Relaxed surfaces of Cu3AsS4 (P-43m)

Miller indices refer to the conventional cell with roughly a = 5.3 Å. A slab's termination, or an adsorbate's site, needn't be the most stable one. Unless it was free, the lattice is the bulk crystal's, which may come from another functional.

A (100) slab (2 As, 6 Cu and 8 S atoms), relaxed in RPBE:
16
Lattice="5.3877 0 0 0 5.3877 0 0 0 24.9155" pbc="T T F"
Cu 2.694 0 8.128
S 4.252 1.426 8.392
S 1.136 3.962 8.392
Cu 2.694 2.694 9.693
As 0 0 9.804
S 1.382 1.376 11.13
S 4.006 4.012 11.13
Cu 2.694 0 12.459
Cu 0 2.694 12.456
S 4.012 1.382 13.786
S 1.376 4.006 13.786
As 0 0 15.111
Cu 2.694 2.694 15.222
S 1.426 1.136 16.523
S 3.962 4.252 16.523
Cu 0 2.694 16.788

A (100) slab with Cl added as an adsorbate (4 As, 1 Cl, 12 Cu and 16 S atoms), relaxed in RPBE with the first 18 atoms held:
33
Lattice="5.3877 5.3877 0 -5.3877 5.3877 0 0 0 24.9155" pbc="T T F"
Cu -2.694 5.388 6.878
Cu 2.694 5.388 6.878
S -1.136 1.426 7.142
S 1.136 3.962 7.142
S -1.136 6.813 7.142
S 1.136 9.35 7.142
Cu -2.694 2.694 8.443
Cu 2.694 2.694 8.443
As 0 0 8.554
As 0 5.388 8.554
S -1.382 4.012 9.88
S 4.006 4.012 9.88
S -4.006 6.763 9.88
S 1.382 6.763 9.88
Cu 0 2.694 11.206
Cu -2.694 5.388 11.209
Cu 2.694 5.388 11.209
Cu 0 8.082 11.206
S -1.387 1.391 12.529
S -4.025 4.031 12.532
S 1.387 3.996 12.529
S -1.362 6.744 12.532
As 0.001 0.082 13.86
As -0.001 5.305 13.86
Cu -2.625 8.1 13.967
Cu 2.625 8.063 13.967
S 1.319 1.334 15.195
S -1.319 4.053 15.195
S 4.001 4.297 15.258
S 1.387 6.479 15.258
Cu 0 8.082 15.503
Cu 0 2.694 16.428
Cl 0 2.694 18.55

A (100) slab with Cl added as an adsorbate (4 As, 1 Cl, 12 Cu and 16 S atoms), relaxed in RPBE with the first 18 atoms held:
33
Lattice="5.3877 5.3877 0 -5.3877 5.3877 0 0 0 24.9155" pbc="T T F"
Cu -2.694 5.388 6.878
Cu 2.694 5.388 6.878
S -1.136 1.426 7.142
S 1.136 3.962 7.142
S -1.136 6.813 7.142
S 1.136 9.35 7.142
Cu -2.694 2.694 8.443
Cu 2.694 2.694 8.443
As 0 0 8.554
As 0 5.388 8.554
S -1.382 4.012 9.88
S 4.006 4.012 9.88
S -4.006 6.763 9.88
S 1.382 6.763 9.88
Cu 0 2.694 11.206
Cu -2.694 5.388 11.209
Cu 2.694 5.388 11.209
Cu 0 8.082 11.206
S -1.379 1.381 12.523
S -4.018 4.028 12.537
S 1.385 3.995 12.532
S -1.362 6.747 12.523
As -0.001 0.053 13.869
As 0.008 5.308 13.871
Cu -2.628 8.09 13.961
Cu 2.661 8.078 13.96
S 1.32 1.324 15.203
S -1.304 4.066 15.218
S 1.42 6.468 15.248
S 4.006 4.252 15.261
Cu 0.036 8.068 15.527
Cu -0.29 2.36 16.345
Cl -1.421 2.236 18.15

A (100) slab (4 As, 12 Cu and 16 S atoms), relaxed in RPBE with the first 18 atoms held:
32
Lattice="5.3877 5.3877 0 -5.3877 5.3877 0 0 0 24.9155" pbc="T T F"
Cu -2.694 5.388 6.878
Cu 2.694 5.388 6.878
S -1.136 1.426 7.142
S 1.136 3.962 7.142
S -1.136 6.813 7.142
S 1.136 9.35 7.142
Cu -2.694 2.694 8.443
Cu 2.694 2.694 8.443
As 0 0 8.554
As 0 5.388 8.554
S -1.382 4.012 9.88
S 4.006 4.012 9.88
S -4.006 6.763 9.88
S 1.382 6.763 9.88
Cu 0 2.694 11.206
Cu -2.694 5.388 11.209
Cu 2.694 5.388 11.209
Cu 0 8.082 11.206
S -1.377 1.383 12.535
S 1.377 4.004 12.535
S -1.373 6.768 12.536
S 1.376 9.394 12.535
As 0 0.001 13.86
As 0.002 5.384 13.861
Cu -2.689 2.697 13.974
Cu -2.685 8.083 13.974
S -1.431 4.258 15.276
S 3.961 4.252 15.274
S -3.967 6.529 15.271
S 1.426 6.526 15.269
Cu -0.019 2.688 15.534
Cu -0.004 8.079 15.537
